Relaxed structures: P4/nmm CaHBr(001) on Fd-3m Ge(110)

3 cells of CaHBr(001) on 2 of Ge(110), with [100] along [1-10]; the film is strained by +4.2% and −1.8% in the plane and −2.0% along its normal. The learned potential PET-MAD placed the film on the substrate, for up to three pairs of terminations. DFT then relaxed up to 6 Å on each side of the interface, with the rest of the substrate held and the rest of the film rigid, and the same atoms of each slab alone.

The interface (18 Br, 18 Ca, 44 Ge and 22 H atoms), relaxed in r2SCAN+rVV10:
102
Lattice="4.0008 0 0 0 11.316 0 0 0 60.48" pbc="T T F"
H 0.011 1.942 7.754
H 2.002 5.136 7.751
H 0.011 7.6 7.754
H 2.002 10.794 7.751
Ge 0.004 2.852 8.996
Ge 2.004 4.229 8.996
Ge 0.004 8.509 8.996
Ge 2.004 9.887 8.996
Ge 2.004 0.001 10.968
Ge 0.004 1.418 10.967
Ge 2.004 5.659 10.968
Ge 0.004 7.076 10.967
Ge 0.002 2.829 12.97
Ge 2.003 4.246 12.97
Ge 0.002 8.487 12.97
Ge 2.003 9.904 12.97
Ge 2 0 14.971
Ge 0 1.414 14.971
Ge 2 5.658 14.971
Ge 0 7.073 14.971
Ge 0 2.829 16.971
Ge 2 4.244 16.971
Ge 0 8.487 16.971
Ge 2 9.902 16.971
Ge 2 0 18.971
Ge 0 1.414 18.971
Ge 2 5.658 18.971
Ge 0 7.073 18.971
Ge 0 2.829 20.972
Ge 2 4.244 20.972
Ge 0 8.487 20.972
Ge 2 9.902 20.972
Ge 2 0 22.972
Ge 0 1.414 22.972
Ge 2 5.658 22.972
Ge 0 7.073 22.972
Ge 3.998 2.793 25.009
Ge 1.998 4.222 24.972
Ge 3.998 8.494 24.973
Ge 1.998 9.91 24.972
Ge 1.997 5.704 26.962
Ge 3.998 7.131 27.001
Ge 1.996 11.306 27.025
Ge 3.997 1.432 27.073
Ge 1.995 3.875 28.533
Ge 1.994 9.42 28.568
Ge 3.996 2.65 29.285
Ge 3.994 8.161 29.311
Br 1.99 5.191 32
Br 1.99 1.368 32.179
Br 1.991 9.031 32.217
Ca 3.99 3.299 33.386
Ca 3.99 7.08 33.377
Ca 3.99 10.87 33.535
H 3.99 1.458 34.731
H 1.989 3.327 34.672
H 3.989 5.195 34.652
H 1.989 7.061 34.665
H 3.99 8.94 34.721
H 1.989 10.863 34.763
Ca 1.989 1.445 35.998
Ca 1.988 5.197 35.961
Ca 1.989 8.951 35.986
Br 3.989 3.312 37.252
Br 3.989 7.084 37.252
Br 3.989 10.856 37.252
Br 1.988 1.426 39.853
Br 1.988 5.198 39.853
Br 1.988 8.97 39.853
Ca 3.989 3.312 41.132
Ca 3.989 7.084 41.132
Ca 3.989 10.856 41.132
H 3.989 1.426 42.414
H 1.988 3.312 42.411
H 3.989 5.198 42.414
H 1.988 7.084 42.411
H 3.989 8.97 42.414
H 1.988 10.856 42.411
Ca 1.989 1.426 43.693
Ca 1.989 5.198 43.693
Ca 1.989 8.97 43.693
Br 3.989 3.312 44.971
Br 3.989 7.084 44.971
Br 3.989 10.856 44.971
Br 1.988 1.426 47.573
Br 1.988 5.198 47.573
Br 1.988 8.97 47.573
Ca 3.981 3.314 48.841
Ca 3.981 7.087 48.841
Ca 3.981 10.858 48.841
H 3.984 1.428 50.126
H 1.99 3.316 50.122
H 3.984 5.2 50.126
H 1.99 7.088 50.122
H 3.984 8.972 50.126
H 1.99 10.86 50.122
Ca 1.99 1.429 51.397
Ca 1.99 5.202 51.397
Ca 1.99 8.973 51.397
Br 3.99 3.317 52.729
Br 3.99 7.089 52.729
Br 3.99 10.861 52.729

The strained slab of P4/nmm CaHBr(001) alone (18 Br, 18 Ca and 18 H atoms), relaxed in r2SCAN+rVV10:
54
Lattice="4.0008 0 0 0 11.316 0 0 0 34.56" pbc="T T F"
Br 1.986 1.428 6.962
Br 1.986 5.2 6.962
Br 1.986 8.972 6.962
Ca 3.987 3.314 8.291
Ca 3.987 7.086 8.291
Ca 3.987 10.858 8.291
H 3.987 1.426 9.568
H 1.986 3.314 9.566
H 3.987 5.198 9.568
H 1.986 7.086 9.566
H 3.987 8.97 9.568
H 1.986 10.858 9.566
Ca 1.987 1.427 10.851
Ca 1.987 5.199 10.851
Ca 1.987 8.971 10.851
Br 3.988 3.31 12.121
Br 3.988 7.082 12.121
Br 3.988 10.854 12.121
Br 1.987 1.424 14.722
Br 1.987 5.196 14.722
Br 1.987 8.968 14.722
Ca 3.988 3.31 16.001
Ca 3.988 7.082 16.001
Ca 3.988 10.854 16.001
H 3.988 1.424 17.283
H 1.987 3.31 17.28
H 3.988 5.196 17.283
H 1.987 7.082 17.28
H 3.988 8.968 17.283
H 1.987 10.854 17.28
Ca 1.988 1.424 18.562
Ca 1.988 5.196 18.562
Ca 1.988 8.968 18.562
Br 3.988 3.31 19.84
Br 3.988 7.082 19.84
Br 3.988 10.854 19.84
Br 1.987 1.424 22.442
Br 1.987 5.196 22.442
Br 1.987 8.968 22.442
Ca 3.98 3.312 23.709
Ca 3.98 7.085 23.709
Ca 3.98 10.857 23.709
H 3.983 1.426 24.994
H 1.989 3.313 24.991
H 3.983 5.198 24.994
H 1.989 7.085 24.991
H 3.983 8.97 24.994
H 1.989 10.857 24.991
Ca 1.989 1.427 26.266
Ca 1.989 5.199 26.266
Ca 1.989 8.972 26.266
Br 3.989 3.315 27.598
Br 3.989 7.087 27.598
Br 3.989 10.859 27.598
